Relaxed point defects in Ac2MgGeO6 (R32)

Each is one defect in a periodic cell, named by the atoms that it adds and removes. Nearby atoms may have rearranged, and its site needn't be the most stable one. Unless it was free, the lattice is the bulk crystal's, which may come from another functional.

One interstitial Ru atom (Ac12Ge6Mg6O36Ru, charge +2, atomic moments summing to 1.9 μB), loosely relaxed in r2SCAN:
61
Lattice="-2.7933 -1.6127 -9.1203 -8.3799 -4.8381 0 -8.3799 4.8381 0" pbc="T T T"
O -7.179 -4.09 -8.961
O -12.742 -4.043 -9.01
O -9.927 0.733 -9.007
Ge -11.243 -3.18 -8.018
Ge -5.545 -3.183 -8.01
Ge -8.382 1.538 -8.019
Ac -8.84 -5.086 -7.111
O -9.793 -2.494 -7.055
O -11.29 -4.754 -6.967
O -15.403 -2.459 -7.043
O -12.55 2.373 -6.992
O -12.489 -2.353 -6.939
O -6.849 -2.365 -6.931
O -8.368 0.043 -6.941
O -13.987 0.093 -6.915
O -9.74 2.307 -6.941
Ac -11.156 -0.007 -6.639
Ac -5.594 0.023 -6.641
Mg -8.377 -1.563 -5.751
Mg -13.935 -1.628 -5.727
Mg -2.778 -1.597 -5.718
Ru -15.348 0.81 -5.648
O -13.922 -3.202 -4.59
Ac -11.179 -3.216 -4.585
O -8.35 -3.237 -4.607
O -15.421 -0.912 -4.575
O -9.811 -0.906 -4.597
O -4.156 -0.731 -4.573
Ac -8.345 1.624 -4.589
O -9.809 -5.564 -4.549
O -7.011 -0.756 -4.501
O -12.602 -0.718 -4.507
O -11.028 1.633 -4.544
Ac -13.432 1.899 -4.203
Mg -16.746 -0.006 -3.384
Mg -11.084 -0.018 -3.389
Mg -5.564 0.087 -3.387
Ac -13.913 -1.566 -2.492
Ac -8.326 -1.567 -2.479
Ac -2.638 -1.513 -2.395
O -15.186 0.868 -2.305
O -9.613 0.855 -2.259
O -4.022 0.854 -2.256
O -9.734 -3.929 -2.136
O -11.145 -1.607 -2.143
O -5.523 -1.585 -2.096
O -12.48 0.914 -2.062
O -6.933 0.914 -2.145
O -8.369 3.216 -2.129
Ge -11.161 -3.167 -1.166
Ge -5.579 -3.203 -1.152
Ge -8.334 1.601 -1.161
O -7.16 -2.509 -0.129
O -14.074 -0.106 -0.096
O -8.429 -0.085 -0.108
O -2.819 -0.08 -0.069
Ac -0.074 -0.041 -0.063
O -9.917 2.363 -0.056
O -4.316 2.351 -0.095
Ac -11.186 0.011 -0.007
Ac -5.582 -0.002 -0.009

One interstitial Ru atom (Ac12Ge6Mg6O36Ru, charge +4, atomic moments summing to 1.9 μB), loosely relaxed in r2SCAN:
61
Lattice="-2.7933 -1.6127 -9.1203 -8.3799 -4.8381 0 -8.3799 4.8381 0" pbc="T T T"
O -12.623 -3.909 -9.115
O -5.592 -1.545 -9.098
O -12.738 0.831 -9.079
O -9.833 -4.096 -9
O -7.049 0.77 -9.032
Ge -11.235 -3.225 -7.982
Ge -5.731 -3.162 -7.995
Ge -8.43 1.679 -8.003
Ac -11.252 0.497 -7.082
O -9.816 2.558 -7.067
O -7.054 -2.371 -7.003
O -12.491 -2.157 -7.005
O -8.621 0.149 -6.956
O -11.4 -4.693 -6.851
O -9.932 -2.449 -6.879
O -4.39 -2.408 -6.907
O -14.179 0.083 -6.86
O -15.51 -2.468 -6.844
Ac -8.477 -4.791 -6.684
Ac -5.699 -0.025 -6.701
Ru -14.027 -1.602 -5.723
Mg -8.426 -1.611 -5.706
Mg -2.876 -1.601 -5.71
Mg -11.199 -1.629 -5.622
O -13.806 -3.165 -4.662
O -12.633 -0.723 -4.651
O -11.119 1.569 -4.651
O -8.279 -3.279 -4.557
O -1.423 -0.821 -4.558
O -7.042 -0.703 -4.631
Ac -8.537 1.574 -4.581
Ac -5.659 -3.153 -4.533
O -15.369 -0.95 -4.478
O -9.859 -0.938 -4.486
O -4.246 -0.89 -4.432
Ac -11.199 -3.78 -4.213
Mg -16.755 -0.043 -3.371
Mg -11.235 0.008 -3.397
Mg -5.698 -0.03 -3.364
Ac -8.466 -1.628 -2.47
Ac -14.004 -1.603 -2.336
O -7.067 0.945 -2.292
Ac -11.234 3.074 -2.321
O -9.803 0.8 -2.153
O -12.69 0.909 -2.234
O -8.576 3.176 -2.161
O -9.878 -3.951 -2.135
O -11.351 -1.671 -2.132
O -5.783 -1.671 -2.136
O -15.373 0.762 -2.102
O -4.219 0.777 -2.117
Ge -8.403 1.601 -1.236
Ge -11.275 -3.206 -1.088
Ge -5.66 -3.22 -1.135
Ac -8.481 -4.729 -0.066
O -7.065 2.55 -0.097
O -4.253 -2.358 -0.037
O -13.861 -0.008 -0.024
Ac -11.209 0.019 -0.033
Ac -5.676 0.018 -0.002
O -8.314 0.078 -0.036

One interstitial Ru atom (Ac12Ge6Mg6O36Ru), loosely relaxed in r2SCAN:
61
Lattice="-2.7933 -1.6127 -9.1203 -8.3799 -4.8381 0 -8.3799 4.8381 0" pbc="T T T"
O -12.59 -4.085 -9.067
Ac -19.487 -1.582 -9.074
Ac -8.393 -1.65 -9.102
O -9.929 -4.091 -9.033
O -6.939 0.506 -9.003
O -12.494 0.621 -9.012
O -9.818 0.632 -8.957
Ru -15.649 -0.659 -8.353
Ge -5.546 -3.121 -7.976
Ge -11.156 -3.228 -7.942
Ge -8.441 1.531 -7.948
O -15.417 -2.386 -7.101
O -12.488 -2.31 -7.019
O -6.86 -2.218 -6.961
O -14.241 0.142 -6.981
O -9.727 2.489 -6.959
O -9.813 -2.405 -6.917
O -12.571 2.304 -6.899
O -11.307 -4.71 -6.781
O -8.431 0.136 -6.775
Ac -11.17 -0.003 -6.664
Ac -5.591 0.033 -6.666
Ac -8.687 -4.688 -6.336
Mg -14.033 -1.579 -5.77
Mg -8.37 -1.568 -5.675
Mg -11.211 3.202 -5.667
O -13.81 -3.241 -4.641
Ac -5.579 -3.206 -4.595
O -12.679 -0.68 -4.624
O -10.962 1.569 -4.619
Ac -11.265 -3.159 -4.482
O -8.173 -3.195 -4.486
O -15.487 -0.986 -4.503
O -9.878 -1.007 -4.503
O -4.315 -1.026 -4.51
O -7.085 -0.66 -4.489
Ac -8.406 1.603 -4.522
O -1.534 -0.698 -4.42
Mg -11.197 0.01 -3.462
Mg -5.588 0.005 -3.396
Mg -8.386 -4.837 -3.304
Ac -13.99 -1.62 -2.495
Ac -8.342 -1.624 -2.463
O -12.593 0.981 -2.358
Ac -11.153 3.225 -2.438
O -9.623 0.827 -2.252
O -9.782 -3.856 -2.21
O -11.329 -1.703 -2.178
O -4.08 0.71 -2.183
O -15.278 0.791 -2.166
O -6.953 1 -2.197
O -5.729 -1.626 -2.111
O -8.413 3.245 -2.028
Ge -13.942 1.618 -1.242
Ge -11.176 -3.294 -1.112
Ge -8.331 1.636 -1.104
O -14.029 -0.468 -0.197
Ac -10.798 -0.2 -0.246
O -3.989 -2.064 -0.115
O -8.245 -0.1 -0.127
O -2.505 -0.041 -0.055

One interstitial Ru atom (Ac12Ge6Mg6O36Ru, charge +1, atomic moments summing to 1 μB), loosely relaxed in r2SCAN:
61
Lattice="-2.7933 -1.6127 -9.1203 -8.3799 -4.8381 0 -8.3799 4.8381 0" pbc="T T T"
O -12.734 -4.058 -9
O -7.168 -4.094 -8.973
O -9.909 0.723 -9.006
Ge -11.236 -3.183 -8.016
Ge -5.535 -3.196 -7.999
Ge -8.379 1.542 -8.014
Ac -8.788 -5.071 -7.067
O -9.792 -2.472 -7.064
O -15.391 -2.465 -7.043
O -13.899 0.076 -6.97
O -12.539 2.4 -7.011
O -11.277 -4.739 -6.947
O -12.485 -2.356 -6.941
O -6.849 -2.357 -6.943
O -8.357 0.046 -6.933
O -9.734 2.309 -6.938
Ac -11.16 0 -6.638
Ac -5.589 0.027 -6.635
Mg -13.939 -1.607 -5.732
Mg -8.383 -1.581 -5.733
Mg -2.784 -1.596 -5.718
Ru -6.979 -4.017 -5.644
O -13.937 -3.201 -4.601
Ac -11.149 -3.218 -4.591
O -15.428 -0.914 -4.567
O -9.821 -0.864 -4.611
O -4.169 -0.741 -4.576
O -11.054 1.626 -4.56
Ac -8.357 1.63 -4.586
O -9.822 -5.59 -4.529
O -8.453 -3.183 -4.526
O -12.602 -0.737 -4.494
O -7.019 -0.735 -4.506
Ac -13.502 1.865 -4.251
Mg -8.375 -4.824 -3.397
Mg -11.096 -0.011 -3.388
Mg -5.564 0.086 -3.393
Ac -13.924 -1.572 -2.501
Ac -8.329 -1.583 -2.495
Ac -2.654 -1.522 -2.412
O -15.189 0.855 -2.282
O -9.614 0.862 -2.274
O -4.028 0.857 -2.261
O -9.743 -3.939 -2.117
O -11.143 -1.61 -2.137
O -5.54 -1.585 -2.096
O -12.487 0.918 -2.074
O -6.934 0.927 -2.149
O -8.362 3.226 -2.126
Ge -11.165 -3.174 -1.16
Ge -8.342 1.61 -1.163
Ge -5.576 -3.203 -1.15
O -7.147 -2.515 -0.114
O -14.05 -0.129 -0.098
O -8.43 -0.09 -0.116
O -2.82 -0.109 -0.084
O -4.296 2.323 -0.076
O -9.883 2.364 -0.079
Ac -8.438 4.803 -0.058
Ac -11.182 0.017 -0.001
Ac -5.582 -0.007 -0.005

One interstitial Ru atom (Ac12Ge6Mg6O36Ru, charge +3, atomic moments summing to 2.8 μB), relaxed in r2SCAN:
61
Lattice="-2.7933 -1.6127 -9.1203 -8.3799 -4.8381 0 -8.3799 4.8381 0" pbc="T T T"
O -12.746 -4.04 -9.016
O -9.924 0.739 -9.018
O -7.163 -4.077 -8.948
Ge -11.246 -3.184 -8.016
Ge -8.38 1.534 -8.018
Ge -13.919 1.636 -8.033
Ac -8.87 -5.114 -7.143
O -11.3 -4.775 -6.989
O -15.411 -2.459 -7.032
O -9.791 -2.52 -7.043
O -8.352 0.028 -6.956
O -12.574 2.364 -6.979
O -6.866 -2.45 -6.867
O -12.492 -2.377 -6.925
O -13.989 0.085 -6.916
O -9.747 2.295 -6.945
Ac -11.154 -0.005 -6.646
Ac -5.591 0.025 -6.645
Mg -13.918 -1.637 -5.742
Mg -8.393 -1.553 -5.748
Mg -2.775 -1.593 -5.717
Ru -15.333 0.821 -5.648
O -15.431 -0.805 -4.669
O -9.785 -5.548 -4.573
O -13.972 -3.175 -4.567
Ac -11.187 -3.212 -4.578
O -8.33 -3.23 -4.613
O -9.808 -0.885 -4.599
O -4.15 -0.711 -4.574
Ac -8.365 1.588 -4.579
O -7.009 -0.761 -4.507
O -12.624 -0.697 -4.502
O -11.02 1.647 -4.528
Ac -13.392 1.928 -4.174
Mg -8.377 -4.826 -3.367
Mg -11.086 -0.02 -3.384
Mg -5.567 0.093 -3.386
Ac -13.894 -1.581 -2.462
Ac -8.323 -1.563 -2.454
Ac -2.622 -1.499 -2.385
O -9.609 0.85 -2.25
O -15.171 0.863 -2.331
O -11.146 -1.616 -2.158
O -4.025 0.852 -2.246
O -8.343 3.206 -2.163
O -9.739 -3.945 -2.125
O -5.513 -1.587 -2.089
O -12.473 0.922 -2.059
O -6.93 0.888 -2.132
Ge -11.164 -3.164 -1.165
Ge -5.578 -3.21 -1.151
Ge -8.325 1.6 -1.168
O -7.15 -2.518 -0.134
O -14.081 -0.096 -0.105
O -8.431 -0.081 -0.086
O -9.904 2.375 -0.068
O -4.324 2.375 -0.112
Ac -8.459 4.785 -0.066
O -2.848 -0.069 -0.027
Ac -11.189 0.002 -0.021
Ac -5.59 0 -0.021
